Relaxed structures: P4/nmm PrOI(001) on F-43m GaAs(100)

2 cells of PrOI(001) on 2 of GaAs(100), with [1-10] along [001]; the film is strained by −2.7% and −2.7% in the plane and +5.9% along its normal. The learned potential PET-MAD placed the film on the substrate, for up to three pairs of terminations. DFT then relaxed up to 6 Å on each side of the interface, with the rest of the substrate held and the rest of the film rigid, and the same atoms of each slab alone.

The interface (16 As, 16 Ga, 8 I, 8 O and 8 Pr atoms), relaxed in r2SCAN+rVV10:
56
Lattice="3.9949 3.9949 0 -3.9949 3.9949 0 0 0 53.76" pbc="T T F"
Ga -3.994 3.994 7.266
As -0.006 2.286 7.361
As -0.003 5.702 7.361
Ga 1.994 1.995 8.868
Ga 1.993 5.991 8.867
As -2 3.992 10.316
As 1.999 3.991 10.315
Ga 0 0 11.723
Ga 0 3.995 11.723
As 0 1.998 13.136
As 0 5.992 13.136
Ga -1.998 1.998 14.548
Ga 1.998 1.998 14.548
As -1.998 3.995 15.961
As 1.997 3.995 15.961
Ga 0 0 17.373
Ga 0 3.995 17.373
As 0 1.998 18.786
As 0 5.992 18.786
Ga -1.998 1.998 20.198
Ga 1.998 1.998 20.198
As -1.998 3.995 21.61
As 1.997 3.995 21.61
Ga 0 -0.001 23.02
Ga 0 3.994 23.013
As 0 2.001 24.421
As 0 5.988 24.421
Ga -1.998 5.991 25.849
Ga 1.997 5.991 25.849
As -2.286 3.994 27.351
As 2.287 3.994 27.351
Ga 0.001 3.994 27.561
I -0.005 2.003 30.403
I -0.005 6 30.403
Pr -2 4.002 32.306
Pr 1.988 4.002 32.305
O -0.006 0.008 33.534
O -2.003 2.005 33.538
O 1.992 2.005 33.538
O -0.006 4.002 33.541
Pr -0.006 2.005 34.765
Pr -0.006 6 34.765
I -2.002 4.002 36.701
I 1.993 4.002 36.701
I -0.006 2.004 40.144
I -0.006 5.999 40.144
Pr -2.003 4.002 42.082
Pr 1.992 4.002 42.082
O -0.007 0.008 43.342
O -2.004 2.005 43.345
O 1.991 2.005 43.345
O -0.007 4.003 43.342
Pr -0.011 2.004 44.6
Pr -0.011 5.999 44.6
I -2.007 4.004 46.57
I 1.988 4.004 46.57

The strained slab of P4/nmm PrOI(001) alone (8 I, 8 O and 8 Pr atoms), relaxed in r2SCAN+rVV10:
24
Lattice="3.9949 3.9949 0 -3.9949 3.9949 0 0 0 30.24" pbc="T T F"
I -0.004 2.01 7.069
I -0.004 6.005 7.069
Pr -2.002 4.008 9.003
Pr 1.993 4.008 9.003
O -0.004 0.013 10.233
O -2.002 2.01 10.232
O 1.993 2.01 10.232
O -0.004 4.008 10.233
Pr -0.005 2.01 11.462
Pr -0.004 6.005 11.462
I -2.001 4.008 13.398
I 1.994 4.008 13.398
I -0.005 2.01 16.84
I -0.005 6.005 16.84
Pr -2.002 4.007 18.779
Pr 1.993 4.007 18.779
O -0.006 0.013 20.039
O -2.003 2.01 20.042
O 1.992 2.01 20.042
O -0.006 4.008 20.039
Pr -0.01 2.01 21.297
Pr -0.01 6.004 21.297
I -2.006 4.009 23.267
I 1.99 4.009 23.267

The interface (16 As, 16 Ga, 8 I, 8 O and 8 Pr atoms), relaxed in r2SCAN+rVV10:
56
Lattice="3.9949 3.9949 0 -3.9949 3.9949 0 0 0 56" pbc="T T F"
As 0.002 5.972 6.841
Ga -1.498 5.989 8.626
Ga 1.494 5.989 8.633
As -1.999 3.994 9.952
As 1.998 3.991 9.954
Ga 0 0.022 11.386
Ga -0.001 3.974 11.385
As 0 1.998 12.8
As 0 5.992 12.8
Ga -1.998 1.998 14.213
Ga 1.998 1.998 14.213
As -1.998 3.995 15.625
As 1.997 3.995 15.625
Ga 0 0 17.038
Ga 0 3.995 17.038
As 0 1.998 18.45
As 0 5.992 18.45
Ga -1.998 1.998 19.862
Ga 1.998 1.998 19.862
As -1.998 3.995 21.275
As 1.997 3.995 21.275
Ga 0 0 22.687
Ga 0 3.995 22.687
As -0.026 1.998 24.111
As 0.026 5.993 24.088
Ga -1.981 5.994 25.456
Ga 1.972 5.993 25.573
As 2.058 3.934 26.946
As -1.938 4.059 26.946
Ga 0.067 0.496 28.285
Ga 0.067 3.503 28.284
As -0.595 2 29.938
I -2.022 4.01 32.901
I 1.972 3.998 32.902
Pr -0.023 2.007 34.833
Pr -0.022 6.002 34.835
O 1.975 2.007 36.063
O -0.022 4.005 36.063
O 3.973 4.004 36.063
O 1.976 6.002 36.063
Pr -2.019 4.005 37.292
Pr 1.976 4.005 37.292
I -0.021 2.007 39.229
I -0.021 6.002 39.229
I -2.02 4.004 42.671
I 1.975 4.004 42.671
Pr -0.022 2.006 44.61
Pr -0.022 6.001 44.61
O 1.974 2.007 45.87
O -0.022 4.004 45.873
O 3.973 4.004 45.873
O 1.975 6.002 45.87
Pr -2.025 4.004 47.127
Pr 1.97 4.004 47.127
I -0.025 2.008 49.098
I -0.025 6.003 49.098
